Relaxed crystal structures

Ni7Ga3 (C2/m), relaxed in r2SCAN:
{"group": "C2/m", "cell": {"a": 12.827, "b": 3.633, "c": 5.005, "beta": 105.5}, "sites": [["Ni", "2a", 0, 0, 0], ["Ni", "4i", 0.2023, 0, 0.615], ["Ni", "4i", 0.3952, 0, 0.1805], ["Ni", "4i", 0.4029, 0, 0.6841], ["Ga", "2c", 0, 0, 0.5], ["Ga", "4i", 0.194, 0, 0.1246]]}

VNi2Ir (P4/mmm), relaxed in PBEsol:
{"group": "P4/mmm", "cell": {"a": 3.577, "c": 3.691}, "sites": [["V", "1a", 0, 0, 0], ["Ni", "2e", 0, 0.5, 0.5], ["Ir", "1c", 0.5, 0.5, 0]]}

VNi2Ir (I-4m2), relaxed in r2SCAN:
{"group": "I-4m2", "cell": {"a": 3.646, "c": 7.205}, "sites": [["V", "2a", 0, 0, 0], ["Ni", "2b", 0, 0, 0.5], ["Ni", "2c", 0, 0.5, 0.25], ["Ir", "2d", 0, 0.5, 0.75]]}
